Relaxed structures from a DFT study of one Na atom on free-standing graphene with a single C vacancy

They can include metastable forms and reference structures, such as a clean host or a free molecule. Learned potentials proposed many of the starting structures, and made any amorphous part.

A slab (C71Na, net moment 1 μB), relaxed in r2SCAN+rVV10:
72
Lattice="14.7285 0 0 -7.3642 12.7552 0 0 0 14" pbc="T T F"
C 2.534 1.464 5.845
C 3.735 2.158 5.843
C 4.908 0.019 5.869
C 7.353 0 5.915
C 2.456 0.064 5.872
C 0.165 1.244 5.898
C 4.945 1.435 5.857
C 7.381 1.42 5.904
C 13.587 1.965 5.932
C 1.283 2.096 5.867
C 6.165 2.139 5.874
C 8.61 2.125 5.925
C -1.18 3.441 5.898
C 1.248 3.519 5.868
C 8.61 3.546 5.905
C 11.066 3.518 5.915
C 3.715 3.566 5.855
C 6.162 3.558 5.878
C -2.422 4.193 5.901
C 0.013 4.205 5.877
C 2.47 4.243 5.865
C 9.838 4.247 5.902
C 4.935 4.271 5.874
C 7.385 4.264 5.894
C -2.449 5.636 5.889
C -0.007 5.636 5.881
C 2.451 5.657 5.888
C 4.919 5.683 5.906
C 7.375 5.685 5.908
C 9.824 5.673 5.896
C -3.682 6.379 5.892
C -1.234 6.355 5.886
C 1.214 6.354 5.895
C 3.676 6.369 5.915
C 6.144 6.395 5.929
C 8.596 6.398 5.906
C -3.708 7.818 5.893
C -1.251 7.782 5.893
C 1.202 7.774 5.923
C 8.579 7.826 5.922
C -2.478 8.51 5.89
C -0.026 8.489 5.914
C -4.945 8.563 5.909
C -2.488 9.932 5.887
C -0.032 9.91 5.925
C -4.975 10.014 5.906
C -1.256 10.631 5.899
C -3.717 10.665 5.885
C 8.494 10.786 5.94
C -3.694 12.078 5.875
C -1.241 12.051 5.892
C -6.206 12.277 5.903
C 9.828 1.405 5.971
C 12.294 1.367 6.024
C 11.073 2.098 5.966
C 3.659 7.779 5.963
C 6.13 7.81 5.979
C 2.425 8.483 5.967
C 4.882 8.487 6.008
C 7.353 8.541 5.975
C 2.413 9.897 6.008
C 7.33 9.964 6.033
C 1.194 10.615 5.966
C 1.202 12.035 5.96
C 2.426 12.741 6.002
C 4.855 9.89 6.094
C 3.634 10.602 6.084
C 3.628 12.016 6.09
C 6.076 10.605 6.176
C 4.858 12.716 6.17
C 5.984 11.96 6.382
Na 0.109 0.086 8.157
